Relaxed structures: F-43m InP(110) on Fd-3m CoAl2O4(110)

2 cells of InP(110) on 1 of CoAl2O4(110), with [001] along [1-10]; the film is strained by −3.1% and −3.1% in the plane and +2.5% along its normal. The learned potential PET-MAD placed the film on the substrate, for up to three pairs of terminations. DFT then relaxed up to 6 Å on each side of the interface, with the rest of the substrate held and the rest of the film rigid, and the same atoms of each slab alone.

The interface (28 Al, 14 Co, 22 In, 56 O and 22 P atoms), relaxed in r2SCAN+rVV10:
142
Lattice="5.7049 0 0 0 8.0679 0 0 0 57.6" pbc="T T F"
O 2.859 3.457 7.161
O 2.854 6.868 7.641
Al 2.854 5.051 7.688
Co 2.853 2.072 8.465
O 1.371 0.87 8.912
O 4.334 0.868 8.914
O 1.527 5.236 8.916
O 4.176 5.238 8.919
Co 5.703 4.154 9.049
Al 1.568 7.185 8.983
Al 4.139 7.184 8.986
O 0.001 7.143 9.973
Al 0 1.057 10.113
O 2.852 6.906 10.263
O 0 2.91 10.418
O 2.853 3.168 10.417
Al 2.852 5.024 10.381
O 1.244 1.122 11.698
O 4.46 1.121 11.697
Al 1.44 2.994 11.69
Al 4.265 2.995 11.691
O 1.56 4.929 11.725
O 4.144 4.93 11.725
Co 0 6.098 11.686
Co 2.852 0.091 11.765
O 0 2.91 12.959
O 2.852 3.141 12.959
Al 0 1.008 13.123
Al 2.852 5.042 13.123
O 2.852 6.944 13.286
O 0 7.175 13.286
O 1.263 0.893 14.549
O 4.442 0.893 14.549
Co 2.852 2.017 14.549
Co 0 4.034 14.549
O 1.59 5.158 14.549
O 4.115 5.158 14.549
Al 1.426 7.059 14.549
Al 4.279 7.059 14.549
O 2.852 6.944 15.812
O 0 7.175 15.812
Al 0 1.008 15.975
Al 2.852 5.042 15.975
O 0 2.91 16.139
O 2.852 3.141 16.139
Co 2.852 0 17.401
O 1.263 1.124 17.401
O 4.442 1.124 17.401
Al 1.426 3.025 17.401
Al 4.279 3.025 17.401
O 1.59 4.927 17.401
O 4.115 4.927 17.401
Co 0 6.051 17.401
O 0 2.91 18.664
O 2.852 3.141 18.664
Al 0 1.008 18.828
Al 2.852 5.042 18.828
O 2.852 6.944 18.991
O 0 7.175 18.991
O 1.263 0.893 20.254
O 4.442 0.893 20.254
Co 2.852 2.017 20.254
Co 0 4.034 20.254
O 1.59 5.158 20.254
O 4.115 5.158 20.254
Al 1.426 7.059 20.254
Al 4.279 7.059 20.254
O 2.852 6.944 21.517
O 0 7.175 21.517
Al 0 1.008 21.68
Al 2.852 5.042 21.68
O 0 2.91 21.844
O 2.852 3.141 21.844
Co 2.852 0.092 23.038
O 1.235 1.136 23.113
O 4.467 1.136 23.111
Al 1.419 3.014 23.122
Al 4.283 3.012 23.119
O 1.574 4.92 23.061
O 4.13 4.92 23.07
Co 5.704 6.061 23.113
O 2.852 3.145 24.369
Al 2.849 5.012 24.419
O 5.697 2.957 24.462
O 2.855 6.898 24.544
Al 5.699 1.071 24.658
O 5.689 7.111 24.803
O 1.375 0.819 25.832
O 4.329 0.813 25.836
O 1.548 5.18 25.802
Al 1.526 7.123 25.759
Al 4.156 7.126 25.81
O 4.115 5.206 25.864
Co 2.871 2.016 26.059
Co 5.673 4.075 26.144
Al 2.798 4.981 27.099
O 2.79 6.834 27.205
O 2.917 3.307 27.529
P 0.244 4.821 28.606
P 0.041 0.8 28.664
In 1.605 2.699 29.112
In 1.573 7.009 29.166
In 4.674 4.764 30.867
In 4.708 0.765 30.967
P 3.205 6.802 31.042
P 3.177 2.763 31.066
P 0.329 0.757 33.138
P 0.283 4.798 33.079
In 1.794 2.796 33.171
In 1.804 6.793 33.157
In 4.67 0.757 35.271
P 3.183 2.775 35.271
In 4.67 4.791 35.271
P 3.183 6.809 35.271
P 0.331 0.758 37.405
In 1.817 2.774 37.405
P 0.331 4.792 37.405
In 1.817 6.808 37.405
In 4.67 0.757 39.539
P 3.183 2.775 39.539
In 4.67 4.791 39.539
P 3.183 6.809 39.539
P 0.331 0.758 41.674
In 1.817 2.774 41.673
P 0.331 4.792 41.674
In 1.817 6.808 41.673
In 4.67 0.757 43.808
P 3.183 2.775 43.808
In 4.67 4.791 43.808
P 3.183 6.809 43.808
In 1.793 2.777 45.904
In 1.793 6.811 45.904
P 0.299 0.759 45.965
P 0.299 4.793 45.965
P 3.177 2.776 48.035
P 3.177 6.809 48.035
In 4.666 0.758 48.157
In 4.666 4.792 48.157
In 1.397 2.779 49.778
In 1.397 6.813 49.778
P 0.125 0.761 50.455
P 0.125 4.795 50.455

The strained slab of F-43m InP(110) alone (22 In and 22 P atoms), relaxed in r2SCAN+rVV10:
44
Lattice="5.7049 0 0 0 8.0679 0 0 0 35.84" pbc="T T F"
P 0.114 0.759 6.988
P 0.114 4.793 6.988
In 1.393 2.776 7.67
In 1.393 6.81 7.67
In 4.673 0.758 9.283
In 4.673 4.792 9.283
P 3.176 2.775 9.422
P 3.176 6.809 9.422
P 0.291 0.758 11.486
P 0.291 4.792 11.486
In 1.787 2.775 11.55
In 1.787 6.809 11.55
In 4.664 0.757 13.652
P 3.178 2.775 13.652
In 4.664 4.79 13.652
P 3.178 6.808 13.652
P 0.325 0.757 15.786
In 1.812 2.773 15.786
P 0.325 4.792 15.786
In 1.812 6.808 15.786
In 4.664 0.757 17.92
P 3.178 2.775 17.92
In 4.664 4.79 17.92
P 3.178 6.808 17.92
P 0.325 0.757 20.054
In 1.812 2.773 20.054
P 0.325 4.792 20.054
In 1.812 6.808 20.054
In 4.664 0.757 22.188
P 3.178 2.775 22.188
In 4.664 4.79 22.188
P 3.178 6.808 22.188
P 0.293 0.759 24.345
In 1.788 2.776 24.285
P 0.293 4.793 24.345
In 1.788 6.81 24.285
P 3.171 2.775 26.416
P 3.171 6.809 26.416
In 4.66 0.758 26.537
In 4.66 4.792 26.537
In 1.392 2.779 28.159
In 1.392 6.813 28.159
P 0.119 0.761 28.835
P 0.119 4.795 28.835
